Relaxed crystal structures

BaSr2(PO4)2 (R-3m), relaxed in r2SCAN0:
{"group": "R-3m", "cell": {"a": 5.426, "c": 20.137}, "sites": [["Ba", "3a", 0, 0, 0], ["Sr", "6c", 0, 0, 0.2077], ["P", "6c", 0, 0, 0.4101], ["O", "6c", 0, 0, 0.3342], ["O", "18h", 0.1535, 0.8465, 0.5637]]}

BaBe2(PO4)2 (P-3m1), relaxed in r2SCAN0:
{"group": "P-3m1", "cell": {"a": 5.036, "c": 7.395}, "sites": [["Ba", "1a", 0, 0, 0], ["Be", "2d", "1/3", "2/3", 0.2982], ["P", "2d", "1/3", "2/3", 0.7096], ["O", "2d", "1/3", "2/3", 0.5086], ["O", "6i", 0.4958, 0.5042, 0.7885]]}

BaBe(PO4)F (Cc), relaxed in r2SCAN0:
{"group": "Cc", "cell": {"a": 6.856, "b": 6.862, "c": 9.011, "beta": 111.97}, "sites": [["Ba", "4a", 0, 0.1256, 0], ["Be", "4a", 0.093, 0.383, 0.6644], ["P", "4a", 0.4299, 0.136, 0.835], ["O", "4a", 0.007, 0.436, 0.8027], ["O", "4a", 0.0864, 0.2075, 0.3405], ["O", "4a", 0.215, 0.177, 0.703], ["O", "4a", 0.399, 0.1257, 0.9951], ["F", "4a", 0.2463, 0.4566, 0.1531]]}

BaBPO5 (P3221), relaxed in r2SCAN0:
{"group": "P3_221", "cell": {"a": 7.102, "c": 6.964}, "sites": [["Ba", "3a", 0.3938, 0, "2/3"], ["B", "3a", 0.9069, 0, "2/3"], ["P", "3b", 0.3882, 0, "1/6"], ["O", "3b", 0.9598, 0, "1/6"], ["O", "6c", 0.1381, 0.3207, 0.963], ["O", "6c", 0.1431, 0.5693, 0.7013]]}

BaTh(PO4)2 (C2/c), relaxed in r2SCAN0:
{"group": "C2/c", "cell": {"a": 12.722, "b": 5.431, "c": 9.507, "beta": 101.84}, "sites": [["Ba", "4c", 0.25, 0.25, 0], ["Th", "4e", 0, 0.1772, 0.25], ["P", "8f", 0.0918, 0.2654, 0.6091], ["O", "8f", 0.0264, 0.1901, 0.9113], ["O", "8f", 0.1107, 0.4826, 0.18], ["O", "8f", 0.1268, 0.2775, 0.4647], ["O", "8f", 0.1534, 0.061, 0.7033]]}

BaHf(PO4)2 (C2/m), relaxed in r2SCAN0:
{"group": "C2/m", "cell": {"a": 8.529, "b": 5.285, "c": 7.874, "beta": 93.29}, "sites": [["Ba", "2a", 0, 0, 0], ["Hf", "2c", 0, 0, 0.5], ["P", "4i", 0.3628, 0, 0.7192], ["O", "4i", 0.2273, 0, 0.5849], ["O", "4i", 0.313, 0, 0.8988], ["O", "8j", 0.0368, 0.2639, 0.3116]]}

BaZnP2O7 (P-1), relaxed in r2SCAN0:
{"group": "P-1", "cell": {"a": 5.29, "b": 7.329, "c": 7.561, "alpha": 102.59, "beta": 92.42, "gamma": 94.17}, "sites": [["Ba", "2i", 0.2018, 0.2772, 0.4319], ["Zn", "2i", 0.1995, 0.1115, 0.8946], ["P", "2i", 0.2976, 0.7687, 0.2852], ["P", "2i", 0.2948, 0.689, 0.9002], ["O", "2i", 0.0696, 0.8855, 0.2969], ["O", "2i", 0.112, 0.8443, 0.9065], ["O", "2i", 0.2156, 0.5225, 0.7541], ["O", "2i", 0.2705, 0.6288, 0.09], ["O", "2i", 0.2949, 0.6521, 0.4251], ["O", "2i", 0.4326, 0.2309, 0.1026], ["O", "2i", 0.4556, 0.1102, 0.7043]]}

Ba3P6O6N8 (P-3), relaxed in r2SCAN0:
{"group": "P-3", "cell": {"a": 7.378, "c": 6.318}, "sites": [["Ba", "1a", 0, 0, 0], ["Ba", "2d", "1/3", "2/3", 0.1146], ["P", "6g", 0.1767, 0.4007, 0.6024], ["O", "6g", 0.0777, 0.3682, 0.8197], ["N", "2d", "1/3", "2/3", 0.5728], ["N", "6g", 0.0226, 0.3285, 0.4031]]}

BaGe(PO4)2 (C2/m), relaxed in r2SCAN0:
{"group": "C2/m", "cell": {"a": 7.959, "b": 5.056, "c": 7.702, "beta": 94.89}, "sites": [["Ba", "2a", 0, 0, 0], ["Ge", "2c", 0, 0, 0.5], ["P", "4i", 0.3685, 0, 0.6957], ["O", "4i", 0.2272, 0, 0.5516], ["O", "4i", 0.3174, 0, 0.8791], ["O", "8j", 0.0211, 0.2531, 0.3261]]}

BaMg2P2 (P-3m1), relaxed in r2SCAN0:
{"group": "P-3m1", "cell": {"a": 4.359, "c": 7.586}, "sites": [["Ba", "1a", 0, 0, 0], ["Mg", "2d", "1/3", "2/3", 0.3776], ["P", "2d", "1/3", "2/3", 0.7224]]}
